Relaxed surfaces of Ga8O11F2 (C2/m)

Miller indices refer to the conventional cell with roughly a = 12.2 Å, b = 3.0 Å, c = 26.2 Å, beta = 96.9°. A slab's termination, or an adsorbate's site, needn't be the most stable one. Unless it was free, the lattice is the bulk crystal's, which may come from another functional.

A (001) slab (4 F, 16 Ga and 22 O atoms), relaxed in r2SCAN+rVV10:
42
Lattice="3.0179 0 0 -1.509 6.1412 0 0 0 39.1385" pbc="T T F"
F 0 3.822 6.802
Ga 1.509 4.624 7.811
O 0 5.792 8.168
O 1.509 3.618 9.33
Ga 1.509 0.463 9.817
O 0 1.427 10.068
Ga 0 3.314 10.488
O 0 5.264 11.137
O 1.509 3.186 11.879
Ga 1.509 5.111 12.456
O 0 0.819 12.899
Ga 1.509 1.826 13.28
F 0 4.799 13.626
O 1.509 2.685 14.816
Ga 0 3.519 15.85
O 1.509 4.688 16.236
O 0 2.515 17.382
Ga 1.509 5.457 17.912
O 1.509 0.301 18.138
Ga 1.509 2.206 18.521
O 1.509 4.125 19.23
O 0 2.016 19.909
Ga 0 3.935 20.618
O 0 5.84 21.001
Ga 0 0.684 21.226
O 1.509 3.626 21.757
O 0 1.453 22.902
Ga 1.509 2.623 23.289
O 0 3.456 24.322
F 1.509 1.342 25.512
Ga 0 4.315 25.858
O 1.509 5.322 26.239
Ga 0 1.03 26.682
O 0 2.955 27.259
O 1.509 0.877 28.001
Ga 1.509 2.828 28.651
O 1.509 4.714 29.07
Ga 0 5.678 29.321
O 0 2.523 29.808
O 1.509 0.35 30.97
Ga 0 1.517 31.328
F 1.509 2.319 32.336
